Relaxed structures: CaNiPN

The outermost plane of Ca on both faces of a (100) film of CaNiPN was replaced by Cd, Ba or Pb. The film has 16 atoms in its cell. They relaxed, at the in-plane lattice that an earlier step gave it.

A (100) film of CaNiPN, about 7 Å thick (on the ordered crystal's own axes), relaxed in PBEsol:
16
Lattice="3.6202 0 0 0 8.0796 0 0 0 18.4259" pbc="T T F"
P 0 1.365 6.43
Ni 1.81 0.242 6.667
N 0 2.961 6.67
Ca 0 5.207 6.681
N 1.81 5.184 8.235
Ca 1.81 2.813 8.277
P 1.81 6.846 8.29
Ni 0 8.065 8.31
Ni 1.81 0.015 10.116
P 0 1.234 10.136
Ca 0 5.267 10.149
N 0 2.896 10.191
Ca 1.81 2.873 11.745
N 1.81 5.119 11.756
Ni 0 7.838 11.759
P 1.81 6.714 11.996

A (100) film of CaNiPN, about 7 Å thick (on the ordered crystal's own axes), relaxed in r2SCAN:
16
Lattice="3.6202 0 0 0 8.0796 0 0 0 18.4259" pbc="T T F"
P 0 1.364 6.404
Ni 1.81 0.237 6.649
N 0 2.954 6.635
Ca 0 5.214 6.646
N 1.81 5.193 8.23
Ca 1.81 2.813 8.267
P 1.81 6.848 8.286
Ni 0 8.071 8.302
Ni 1.81 0.008 10.124
P 0 1.231 10.14
N 0 2.886 10.196
Ca 0 5.266 10.159
Ca 1.81 2.866 11.779
N 1.81 5.126 11.791
Ni 0 7.843 11.777
P 1.81 6.716 12.022

A (100) film of CaNiPN, about 7 Å thick (on the ordered crystal's own axes), with Cd for the outermost Ca, relaxed in PBEsol:
16
Lattice="3.6202 0 0 0 8.0796 0 0 0 18.5662" pbc="T T F"
Cd 0 6.307 5.503
P 0 1.044 6.405
N 0 2.597 6.552
Ni 1.81 7.878 6.645
Ca 1.81 3.071 8.023
Ni 0 7.969 8.426
P 1.81 6.716 8.451
N 1.81 5.211 8.864
N 0 2.868 9.702
Ni 1.81 0.111 10.141
P 0 1.364 10.115
Ca 0 5.008 10.544
Ni 0 0.202 11.921
N 1.81 5.482 12.014
P 1.81 7.036 12.161
Cd 1.81 1.773 13.064

A (100) film of CaNiPN, about 7 Å thick (on the ordered crystal's own axes), with Cd for the outermost Ca, relaxed in r2SCAN:
16
Lattice="3.6202 0 0 0 8.0796 0 0 0 18.5662" pbc="T T F"
Cd 0 6.266 5.467
P 0 1.051 6.37
N 0 2.596 6.52
Ni 1.81 7.877 6.626
Ca 1.81 3.08 8.008
P 1.81 6.724 8.437
Ni 0 7.976 8.418
N 1.81 5.231 8.861
N 0 2.849 9.705
Ni 1.81 0.104 10.148
P 0 1.355 10.129
Ca 0 5 10.558
Ni 0 0.202 11.94
N 1.81 5.483 12.047
P 1.81 7.029 12.196
Cd 1.81 1.814 13.1

A (100) film of CaNiPN, about 7 Å thick (on the ordered crystal's own axes), with Ba for the outermost Ca, relaxed in PBEsol:
16
Lattice="3.6202 0 0 0 8.0796 0 0 0 18.5662" pbc="T T F"
Ba 0 5.337 6.311
P 0 1.256 6.484
Ni 1.81 0.173 6.745
N 0 2.849 6.705
Ca 1.81 2.831 8.348
N 1.81 5.17 8.318
P 1.81 6.817 8.386
Ni 0 8.051 8.407
Ni 1.81 0.028 10.159
P 0 1.263 10.18
N 0 2.91 10.248
Ca 0 5.248 10.218
Ni 0 7.907 11.821
N 1.81 5.23 11.862
P 1.81 6.824 12.082
Ba 1.81 2.743 12.256

A (100) film of CaNiPN, about 7 Å thick (on the ordered crystal's own axes), with Ba for the outermost Ca, relaxed in r2SCAN:
16
Lattice="3.6202 0 0 0 8.0796 0 0 0 18.5662" pbc="T T F"
Ba 0 5.34 6.255
P 0 1.249 6.461
Ni 1.81 0.172 6.737
N 0 2.839 6.663
Ca 1.81 2.834 8.337
N 1.81 5.179 8.315
P 1.81 6.817 8.384
Ni 0 8.059 8.403
Ni 1.81 0.021 10.163
P 0 1.263 10.182
Ca 0 5.246 10.23
N 0 2.901 10.251
Ni 0 7.908 11.829
N 1.81 5.241 11.903
P 1.81 6.83 12.106
Ba 1.81 2.74 12.311

A (100) film of CaNiPN, about 7 Å thick (on the ordered crystal's own axes), with Pb for the outermost Ca, relaxed in PBEsol:
16
Lattice="3.6202 0 0 0 8.0796 0 0 0 18.5662" pbc="T T F"
Pb 0 5.055 6.426
P 0 1.309 6.496
Ni 1.81 0.236 6.724
N 0 2.885 6.881
N 1.81 5.194 8.165
Ca 1.81 2.774 8.417
P 1.81 6.866 8.351
Ni 0 8.074 8.382
Ca 0 5.305 10.15
Ni 1.81 0.005 10.184
P 0 1.214 10.215
N 0 2.885 10.402
N 1.81 5.195 11.685
Ni 0 7.843 11.842
Pb 1.81 3.025 12.141
P 1.81 6.77 12.071

A (100) film of CaNiPN, about 7 Å thick (on the ordered crystal's own axes), with Pb for the outermost Ca, relaxed in r2SCAN:
16
Lattice="3.6202 0 0 0 8.0796 0 0 0 18.5662" pbc="T T F"
Pb 0 5.036 6.383
P 0 1.319 6.482
Ni 1.81 0.248 6.709
N 0 2.887 6.88
N 1.81 5.207 8.123
P 1.81 6.872 8.34
Ni 0 0.004 8.376
Ca 1.81 2.772 8.425
Ca 0 5.308 10.141
P 0 1.208 10.227
Ni 1.81 8.076 10.191
N 0 2.872 10.443
N 1.81 5.193 11.687
Ni 0 7.831 11.857
P 1.81 6.761 12.084
Pb 1.81 3.043 12.183
